Relaxed structures: La4CuO7

Hydrostatic pressure was applied to La4CuO7. The atoms and the lattice relaxed at each pressure.

La4CuO7 (C2/m), at 5 GPa, relaxed in r2SCAN (VASP):
{"group": "C2/m", "cell": {"a": 13.203, "b": 4.013, "c": 9.045, "beta": 133.07}, "sites": [["Cu", "2a", 0, 0, 0], ["La", "4i", 0.0822, 0.5, 0.7844], ["La", "4i", 0.2442, 0.5, 0.3394], ["O", "2b", 0, 0.5, 0], ["O", "4i", 0.0807, 0, 0.2711], ["O", "4i", 0.1339, 0.5, 0.5646], ["O", "4i", 0.2052, 0, 0.8541]]}

La4CuO7 (C2/m), at 5 GPa, relaxed in PBEsol (Quantum ESPRESSO):
{"group": "C2/m", "cell": {"a": 13.09, "b": 3.993, "c": 8.954, "beta": 132.98}, "sites": [["Cu", "2a", 0, 0, 0], ["La", "4i", 0.0823, 0.5, 0.7847], ["La", "4i", 0.2441, 0.5, 0.3401], ["O", "2b", 0, 0.5, 0], ["O", "4i", 0.0808, 0, 0.272], ["O", "4i", 0.134, 0.5, 0.5654], ["O", "4i", 0.2051, 0, 0.8545]]}

La4CuO7 (C2/m), at 10 GPa, relaxed in r2SCAN (VASP):
{"group": "C2/m", "cell": {"a": 12.988, "b": 3.981, "c": 8.916, "beta": 132.63}, "sites": [["Cu", "2a", 0, 0, 0], ["La", "4i", 0.082, 0.5, 0.7851], ["La", "4i", 0.2435, 0.5, 0.3405], ["O", "2b", 0, 0.5, 0], ["O", "4i", 0.0795, 0, 0.2712], ["O", "4i", 0.1344, 0.5, 0.5644], ["O", "4i", 0.2059, 0, 0.855]]}

La4CuO7 (C2/m), at 10 GPa, relaxed in PBEsol (Quantum ESPRESSO):
{"group": "C2/m", "cell": {"a": 12.876, "b": 3.962, "c": 8.829, "beta": 132.53}, "sites": [["Cu", "2a", 0, 0, 0], ["La", "4i", 0.0821, 0.5, 0.7854], ["La", "4i", 0.2434, 0.5, 0.3412], ["O", "2b", 0, 0.5, 0], ["O", "4i", 0.0794, 0, 0.272], ["O", "4i", 0.1345, 0.5, 0.565], ["O", "4i", 0.2058, 0, 0.8554]]}

La4CuO7 (C2/m), at 20 GPa, relaxed in r2SCAN (VASP):
{"group": "C2/m", "cell": {"a": 12.652, "b": 3.928, "c": 8.718, "beta": 132.05}, "sites": [["Cu", "2a", 0, 0, 0], ["La", "4i", 0.0819, 0.5, 0.7859], ["La", "4i", 0.2423, 0.5, 0.3421], ["O", "2b", 0, 0.5, 0], ["O", "4i", 0.0777, 0, 0.2717], ["O", "4i", 0.1351, 0.5, 0.5644], ["O", "4i", 0.2071, 0, 0.8564]]}

La4CuO7 (C2/m), at 20 GPa, relaxed in PBEsol (Quantum ESPRESSO):
{"group": "C2/m", "cell": {"a": 12.543, "b": 3.909, "c": 8.636, "beta": 131.94}, "sites": [["Cu", "2a", 0, 0, 0], ["La", "4i", 0.082, 0.5, 0.7861], ["La", "4i", 0.2421, 0.5, 0.3428], ["O", "2b", 0, 0.5, 0], ["O", "4i", 0.0775, 0, 0.2723], ["O", "4i", 0.1351, 0.5, 0.5649], ["O", "4i", 0.207, 0, 0.8567]]}
